Relaxed structures: P63/mmc InSe(0001) on P4mm PbTiO3(100)

6 cells of InSe(0001) on 5 of PbTiO3(100), with [11-20] along [010]; the film is strained by −1.2% and −3.2% in the plane and +1.5% along its normal. The learned potential PET-MAD placed the film on the substrate, for up to three pairs of terminations. DFT then relaxed up to 6 Å on each side of the interface, with the rest of the substrate held and the rest of the film rigid, and the same atoms of each slab alone.

The interface (36 In, 75 O, 25 Pb, 36 Se and 25 Ti atoms), relaxed in r2SCAN+rVV10:
197
Lattice="3.8953 0 0 0 20.6647 0 0 0 57.6" pbc="T T F"
O 0.003 2.51 7.114
O 0.003 6.643 7.114
O 0.003 10.776 7.114
O 0.003 14.909 7.114
O 0.003 19.042 7.114
O 1.948 0.468 7.224
O 1.948 4.601 7.224
O 1.948 8.734 7.224
O 1.948 12.867 7.224
O 1.948 16.999 7.224
Ti 1.946 2.236 7.302
Ti 1.946 6.369 7.302
Ti 1.946 10.502 7.302
Ti 1.946 14.635 7.302
Ti 1.946 18.768 7.302
Pb 0 0.076 8.967
Pb 0 4.209 8.967
Pb 0 8.342 8.967
Pb 0 12.475 8.967
Pb 0 16.608 8.967
O 1.948 2.512 9.112
O 1.948 6.645 9.112
O 1.948 10.778 9.112
O 1.948 14.911 9.112
O 1.948 19.044 9.112
O 1.946 0.462 11.078
Ti 1.941 2.227 11.098
O 0.001 2.549 11.075
O 1.946 4.594 11.078
Ti 1.941 6.36 11.098
O 0.001 6.682 11.075
O 1.946 8.727 11.078
Ti 1.941 10.492 11.098
O 0.001 10.815 11.075
O 1.946 12.86 11.078
Ti 1.941 14.626 11.098
O 0.001 14.948 11.075
O 1.946 16.993 11.078
Ti 1.941 18.758 11.098
O 0.001 19.081 11.075
Pb 0 0.016 13.011
O 1.948 2.542 13.011
Pb 0 4.149 13.011
O 1.948 6.676 13.011
Pb 0 8.282 13.011
O 1.948 10.808 13.011
Pb 0 12.415 13.011
O 1.948 14.941 13.011
Pb 0 16.548 13.011
O 1.948 19.074 13.011
O 1.948 0.443 14.959
Ti 1.948 2.231 14.959
O 0 2.542 14.959
O 1.948 4.576 14.959
Ti 1.948 6.364 14.959
O 0 6.676 14.959
O 1.948 8.709 14.959
Ti 1.948 10.496 14.959
O 0 10.808 14.959
O 1.948 12.842 14.959
Ti 1.948 14.629 14.959
O 0 14.941 14.959
O 1.948 16.975 14.959
Ti 1.948 18.762 14.959
O 0 19.074 14.959
Pb 0 0.016 16.906
O 1.948 2.542 16.906
Pb 0 4.149 16.906
O 1.948 6.676 16.906
Pb 0 8.282 16.906
O 1.948 10.808 16.906
Pb 0 12.415 16.906
O 1.948 14.941 16.906
Pb 0 16.548 16.906
O 1.948 19.074 16.906
O 1.948 0.443 18.854
Ti 1.948 2.231 18.854
O 0 2.542 18.854
O 1.948 4.576 18.854
Ti 1.948 6.364 18.854
O 0 6.676 18.854
O 1.948 8.709 18.854
Ti 1.948 10.496 18.854
O 0 10.808 18.854
O 1.948 12.842 18.854
Ti 1.948 14.629 18.854
O 0 14.941 18.854
O 1.948 16.975 18.854
Ti 1.948 18.762 18.854
O 0 19.074 18.854
O 1.949 2.539 20.785
Pb 0 4.113 20.766
O 1.949 6.7 20.786
Pb 0.001 8.266 20.764
O 1.948 10.807 20.79
Pb 0.001 12.382 20.769
O 1.947 14.96 20.781
Pb 3.894 16.532 20.762
O 1.948 19.082 20.794
Pb 3.892 20.656 20.774
O 0.002 2.55 22.731
O 3.893 14.968 22.737
O 1.953 0.417 22.807
Ti 1.948 2.201 22.795
O 1.951 4.567 22.75
Ti 1.949 6.351 22.779
O 0.002 6.706 22.751
O 1.949 8.698 22.808
Ti 1.949 10.483 22.802
O 0.001 10.833 22.757
O 1.946 12.827 22.758
Ti 1.946 14.609 22.769
O 1.947 16.962 22.787
Ti 1.944 18.746 22.802
O 0 19.098 22.769
O 1.95 2.593 24.631
Pb 3.893 4.005 24.573
O 1.95 6.679 24.637
Pb 0.002 8.09 24.628
O 1.949 10.862 24.648
Pb 0.004 12.261 24.614
O 1.945 14.955 24.619
Pb 3.89 16.353 24.613
O 1.947 19.083 24.66
Pb 3.883 20.478 24.652
Se 1.981 1.08 27.882
Se 1.981 7.975 27.906
Se 0.035 11.415 27.943
Se 1.983 14.86 27.893
Se 0.035 18.313 27.892
Se 0.036 4.529 27.967
In 1.984 3.328 29.244
In 0.034 6.827 29.243
In 1.983 10.241 29.239
In 0.035 13.717 29.233
In 1.983 17.145 29.212
In 0.034 20.587 29.221
In 1.983 3.357 32.018
In 0.035 6.809 32.02
In 1.982 10.253 32.016
In 0.035 13.698 32.013
In 1.982 17.142 32.003
In 0.035 20.583 32.008
Se 1.982 1.085 33.326
Se 0.035 4.529 33.326
Se 1.982 7.973 33.326
Se 0.035 11.417 33.326
Se 1.982 14.861 33.326
Se 0.035 18.305 33.326
Se 1.986 3.355 36.488
Se 0.038 6.799 36.488
Se 1.986 10.243 36.488
Se 0.038 13.687 36.488
Se 1.986 17.131 36.488
Se 0.038 20.576 36.488
In 1.986 1.077 37.805
In 0.038 4.522 37.805
In 1.986 7.966 37.805
In 0.038 11.41 37.805
In 1.986 14.854 37.805
In 0.038 18.298 37.805
In 1.984 1.071 40.595
In 0.037 4.515 40.595
In 1.984 7.959 40.595
In 0.037 11.403 40.595
In 1.984 14.848 40.595
In 0.037 18.292 40.595
Se 1.985 3.35 41.911
Se 0.038 6.794 41.911
Se 1.985 10.238 41.911
Se 0.038 13.682 41.911
Se 1.985 17.126 41.911
Se 0.038 20.57 41.911
Se 1.986 1.078 45.074
Se 0.039 4.522 45.074
Se 1.986 7.966 45.074
Se 0.039 11.41 45.074
Se 1.986 14.854 45.074
Se 0.039 18.298 45.074
In 1.986 3.356 46.392
In 0.038 6.8 46.392
In 1.986 10.244 46.392
In 0.038 13.688 46.392
In 1.986 17.132 46.392
In 0.038 20.576 46.392
In 1.997 3.363 49.177
In 0.049 6.807 49.177
In 1.997 10.252 49.177
In 0.049 13.696 49.177
In 1.997 17.14 49.177
In 0.049 20.584 49.177
Se 1.997 1.086 50.494
Se 0.049 4.53 50.494
Se 1.997 7.974 50.494
Se 0.049 11.418 50.494
Se 1.997 14.863 50.494
Se 0.049 18.307 50.494

The strained slab of P63/mmc InSe(0001) alone (36 In and 36 Se atoms), relaxed in r2SCAN+rVV10:
72
Lattice="3.8953 0 0 0 20.6647 0 0 0 35.84" pbc="T T F"
Se 1.988 1.1 6.627
Se 0.04 4.542 6.627
Se 1.988 7.986 6.627
Se 0.04 11.431 6.629
Se 1.988 14.876 6.629
Se 0.04 18.32 6.627
In 1.987 3.378 7.945
In 0.04 6.821 7.945
In 1.987 10.264 7.946
In 0.04 13.71 7.945
In 1.987 17.154 7.946
In 0.04 20.599 7.945
In 1.983 3.37 10.731
In 0.035 6.813 10.732
In 1.983 10.258 10.732
In 0.035 13.702 10.731
In 1.983 17.146 10.732
In 0.035 20.59 10.73
Se 1.982 1.093 12.046
Se 0.035 4.537 12.046
Se 1.982 7.981 12.046
Se 0.035 11.425 12.046
Se 1.982 14.869 12.046
Se 0.035 18.313 12.046
Se 1.986 3.363 15.207
Se 0.038 6.807 15.207
Se 1.986 10.251 15.207
Se 0.038 13.695 15.207
Se 1.986 17.14 15.207
Se 0.038 20.584 15.207
In 1.986 1.086 16.525
In 0.038 4.53 16.525
In 1.986 7.974 16.525
In 0.038 11.418 16.525
In 1.986 14.862 16.525
In 0.038 18.306 16.525
In 1.984 1.079 19.314
In 0.037 4.523 19.314
In 1.984 7.967 19.314
In 0.037 11.412 19.314
In 1.984 14.856 19.314
In 0.037 18.3 19.314
Se 1.985 3.358 20.631
Se 0.037 6.802 20.631
Se 1.985 10.246 20.631
Se 0.037 13.69 20.631
Se 1.985 17.134 20.631
Se 0.037 20.579 20.631
Se 1.986 1.086 23.793
Se 0.038 4.53 23.793
Se 1.986 7.974 23.793
Se 0.038 11.418 23.793
Se 1.986 14.862 23.793
Se 0.038 18.306 23.793
In 1.986 3.364 25.111
In 0.038 6.808 25.111
In 1.986 10.252 25.111
In 0.038 13.696 25.111
In 1.986 17.14 25.111
In 0.038 20.584 25.111
In 1.997 3.372 27.897
In 0.049 6.816 27.897
In 1.997 10.26 27.897
In 0.049 13.704 27.897
In 1.997 17.148 27.897
In 0.049 20.592 27.897
Se 1.997 1.094 29.213
Se 0.049 4.538 29.213
Se 1.997 7.982 29.213
Se 0.049 11.427 29.213
Se 1.997 14.871 29.213
Se 0.049 18.315 29.213

The interface (36 In, 75 O, 25 Pb, 36 Se and 25 Ti atoms), relaxed in r2SCAN+rVV10:
197
Lattice="3.8953 0 0 0 20.6647 0 0 0 56" pbc="T T F"
O 1.945 2.581 6.504
Pb 0.01 3.959 6.516
O 1.945 6.714 6.504
Pb 0.01 8.092 6.516
O 1.945 10.847 6.504
Pb 0.01 12.225 6.516
O 1.945 14.98 6.504
Pb 0.01 16.358 6.516
O 1.945 19.113 6.504
Pb 0.01 20.491 6.516
O 1.941 0.439 8.365
Ti 1.952 2.214 8.352
O 3.893 2.579 8.384
O 1.941 4.572 8.365
Ti 1.952 6.347 8.352
O 3.893 6.712 8.384
O 1.941 8.704 8.365
Ti 1.952 10.479 8.352
O 3.893 10.844 8.384
O 1.941 12.838 8.365
Ti 1.952 14.613 8.352
O 3.893 14.977 8.384
O 1.941 16.97 8.365
Ti 1.952 18.745 8.352
O 3.893 19.11 8.384
O 1.944 2.558 10.356
Pb 0.008 4.118 10.38
O 1.944 6.691 10.356
Pb 0.008 8.251 10.38
O 1.944 10.824 10.356
Pb 0.008 12.384 10.38
O 1.944 14.957 10.356
Pb 0.008 16.517 10.38
O 1.944 19.09 10.356
Pb 0.008 20.65 10.38
O 1.948 0.443 12.29
Ti 1.948 2.231 12.29
O 0 2.542 12.29
O 1.948 4.576 12.29
Ti 1.948 6.364 12.29
O 0 6.676 12.29
O 1.948 8.709 12.29
Ti 1.948 10.496 12.29
O 0 10.808 12.29
O 1.948 12.842 12.29
Ti 1.948 14.629 12.29
O 0 14.941 12.29
O 1.948 16.975 12.29
Ti 1.948 18.762 12.29
O 0 19.074 12.29
Pb 0 0.016 14.238
O 1.948 2.542 14.238
Pb 0 4.149 14.238
O 1.948 6.676 14.238
Pb 0 8.282 14.238
O 1.948 10.808 14.238
Pb 0 12.415 14.238
O 1.948 14.941 14.238
Pb 0 16.548 14.238
O 1.948 19.074 14.238
O 1.948 0.443 16.185
Ti 1.948 2.231 16.185
O 0 2.542 16.185
O 1.948 4.576 16.185
Ti 1.948 6.364 16.185
O 0 6.676 16.185
O 1.948 8.709 16.185
Ti 1.948 10.496 16.185
O 0 10.808 16.185
O 1.948 12.842 16.185
Ti 1.948 14.629 16.185
O 0 14.941 16.185
O 1.948 16.975 16.185
Ti 1.948 18.762 16.185
O 0 19.074 16.185
Pb 0 0.016 18.133
O 1.948 2.542 18.133
Pb 0 4.149 18.133
O 1.948 6.676 18.133
Pb 0 8.282 18.133
O 1.948 10.808 18.133
Pb 0 12.415 18.133
O 1.948 14.941 18.133
Pb 0 16.548 18.133
O 1.948 19.074 18.133
Ti 1.946 2.174 20.025
Ti 1.948 14.626 20.028
O 1.947 0.419 20.062
O 0 2.543 20.052
O 1.948 4.628 20.084
Ti 1.944 6.412 20.064
O 0.002 6.674 20.099
O 1.949 8.697 20.075
Ti 1.948 10.464 20.054
O 0 10.792 20.055
O 1.948 12.868 20.077
O 0 14.966 20.078
O 1.947 17.012 20.078
Ti 1.948 18.796 20.072
O 3.895 19.057 20.082
O 1.95 2.549 21.957
Pb 3.89 4.223 21.961
O 1.948 10.762 22.031
O 1.948 15.003 21.991
Pb 0.001 16.651 22.029
O 1.95 6.615 22.104
O 1.947 18.978 22.105
Pb 0.001 12.522 22.175
Pb 0 8.33 22.329
Pb 3.89 0.084 22.368
Ti 1.933 2.34 23.772
O 0.005 2.533 23.85
Ti 1.948 10.571 23.842
O 1.948 12.909 23.8
Ti 1.95 14.699 23.789
O 1.949 0.55 23.923
O 1.952 4.508 23.947
Ti 1.947 6.26 23.913
O 3.895 14.894 23.938
Ti 1.947 18.689 23.93
O 1.949 8.802 23.972
O 0.001 10.856 24.027
O 1.947 16.941 24.033
O 0.003 6.613 24.095
O 3.894 19.035 24.09
Se 3.891 2.26 26.947
Se 3.892 9.156 26.916
Se 1.944 12.578 26.948
Se 3.892 16.018 26.923
Se 1.944 19.451 26.924
Se 1.945 5.762 26.952
In 1.943 1.074 28.249
In 3.892 4.556 28.229
In 3.892 18.275 28.237
In 1.945 8.048 28.263
In 3.892 11.417 28.255
In 1.944 14.868 28.259
In 1.944 1.083 31.034
In 3.892 4.543 31.023
In 1.944 7.987 31.034
In 3.892 11.425 31.028
In 1.944 14.863 31.034
In 3.892 18.31 31.023
Se 3.892 2.257 32.344
Se 1.944 5.701 32.344
Se 3.892 9.145 32.344
Se 1.944 12.589 32.344
Se 3.892 16.034 32.344
Se 1.944 19.478 32.344
Se 1.948 1.083 35.506
Se 0 4.527 35.506
Se 1.948 7.972 35.506
Se 0 11.416 35.506
Se 1.948 14.86 35.506
Se 0 18.304 35.506
In 0 2.25 36.823
In 1.948 5.694 36.823
In 0 9.138 36.823
In 1.948 12.582 36.823
In 0 16.026 36.823
In 1.948 19.471 36.823
In 3.894 2.244 39.613
In 1.946 5.688 39.613
In 3.894 9.132 39.613
In 1.946 12.576 39.613
In 3.894 16.02 39.613
In 1.946 19.464 39.613
Se 1.947 1.078 40.929
Se 3.895 4.522 40.929
Se 1.947 7.966 40.929
Se 3.895 11.411 40.929
Se 1.947 14.855 40.929
Se 3.895 18.299 40.929
Se 0 2.25 44.092
Se 1.948 5.694 44.092
Se 0 9.138 44.092
Se 1.948 12.582 44.092
Se 0 16.027 44.092
Se 1.948 19.471 44.092
In 1.948 1.084 45.41
In 0 4.528 45.41
In 1.948 7.972 45.41
In 0 11.416 45.41
In 1.948 14.86 45.41
In 0 18.305 45.41
In 1.958 1.092 48.195
In 0.011 4.536 48.195
In 1.958 7.98 48.195
In 0.011 11.424 48.195
In 1.958 14.868 48.195
In 0.011 18.312 48.195
Se 0.011 2.259 49.511
Se 1.958 5.703 49.511
Se 0.011 9.147 49.511
Se 1.958 12.591 49.511
Se 0.011 16.035 49.511
Se 1.958 19.479 49.511
